Relaxed crystal structures

Sc8C5 (C2/m), relaxed in r2SCAN:
{"group": "C2/m", "cell": {"a": 11.131, "b": 6.609, "c": 7.956, "beta": 133.67}, "sites": [["Sc", "4i", 0.018, 0, 0.3183], ["Sc", "4i", 0.4708, 0, 0.6622], ["Sc", "8j", 0.2196, 0.2363, 0.1657], ["C", "2a", 0, 0, 0], ["C", "4h", 0, 0.255, 0.5], ["C", "4i", 0.2731, 0, 0.0027]]}

ScTaC (Imma), relaxed in r2SCAN:
{"group": "Imma", "cell": {"a": 6.438, "b": 6.354, "c": 9.022}, "sites": [["Ta", "8i", 0.2258, 0.25, 0.0177], ["Sc", "8h", 0, 0.9986, 0.2601], ["C", "4a", 0, 0, 0], ["C", "4c", 0.25, 0.25, 0.25]]}

ScWC (Imma), relaxed in PBEsol:
{"group": "Imma", "cell": {"a": 6.532, "b": 6.2, "c": 8.347}, "sites": [["W", "8i", 0.217, 0.25, 0.0139], ["Sc", "8h", 0, 0.9961, 0.2795], ["C", "4a", 0, 0, 0], ["C", "4c", 0.25, 0.25, 0.25]]}

Sc2B3C (P6/mmm), relaxed in PBEsol:
{"group": "P6/mmm", "cell": {"a": 6.036, "c": 3.52}, "sites": [["Sc", "1a", 0, 0, 0], ["Sc", "3f", 0.5, 0, 0], ["B", "6m", 0.1719, 0.3438, 0.5], ["C", "2d", "1/3", "2/3", 0.5]]}

Sc2B3C (P6/mmm), relaxed in r2SCAN:
{"group": "P6/mmm", "cell": {"a": 6.065, "c": 3.564}, "sites": [["Sc", "1a", 0, 0, 0], ["Sc", "3f", 0.5, 0, 0], ["B", "6m", 0.1719, 0.3438, 0.5], ["C", "2d", "1/3", "2/3", 0.5]]}

Sc2BeB2C (P-6m2), relaxed in r2SCAN:
{"group": "P-6m2", "cell": {"a": 3.166, "c": 6.985}, "sites": [["Sc", "2g", 0, 0, 0.2492], ["B", "1c", "1/3", "2/3", 0], ["B", "1e", "2/3", "1/3", 0], ["Be", "1d", "1/3", "2/3", 0.5], ["C", "1f", "2/3", "1/3", 0.5]]}

Sc2B3C (Imm2), relaxed in r2SCAN:
{"group": "Imm2", "cell": {"a": 3.304, "b": 3.225, "c": 10.638}, "sites": [["Sc", "2a", 0, 0, 0], ["Sc", "2b", 0, 0.5, 0.2461], ["B", "2a", 0, 0, 0.4214], ["C", "2a", 0, 0, 0.577], ["B", "2b", 0, 0.5, 0.6675], ["B", "2b", 0, 0.5, 0.8313]]}

Sc2B3C (Fmmm), relaxed in r2SCAN:
{"group": "Fmmm", "cell": {"a": 6.059, "b": 10.501, "c": 7.14}, "sites": [["Sc", "8i", 0, 0, 0.2495], ["Sc", "8f", 0.25, 0.25, 0.25], ["B", "8h", 0, 0.1717, 0], ["B", "16o", 0.2569, 0.086, 0], ["C", "8h", 0, 0.3331, 0]]}

Sc2B3C (Cmcm), relaxed in r2SCAN:
{"group": "Cmcm", "cell": {"a": 3.466, "b": 22.679, "c": 3.165}, "sites": [["Sc", "4c", 0, 0.4397, 0.25], ["Sc", "4c", 0, 0.6987, 0.25], ["B", "4c", 0, 0.0203, 0.25], ["B", "4c", 0, 0.0985, 0.25], ["B", "4c", 0, 0.861, 0.25], ["C", "4c", 0, 0.7954, 0.25]]}

Sc2B3C (Pmma), relaxed in r2SCAN:
{"group": "Pmma", "cell": {"a": 6.065, "b": 3.563, "c": 5.252}, "sites": [["Sc", "2e", 0.25, 0, -0.0018], ["Sc", "2c", 0, 0, 0.5], ["C", "2f", 0.25, 0.5, 0.3285], ["B", "2f", 0.25, 0.5, 0.6516], ["B", "4j", 0.0047, 0.5, 0.1721]]}
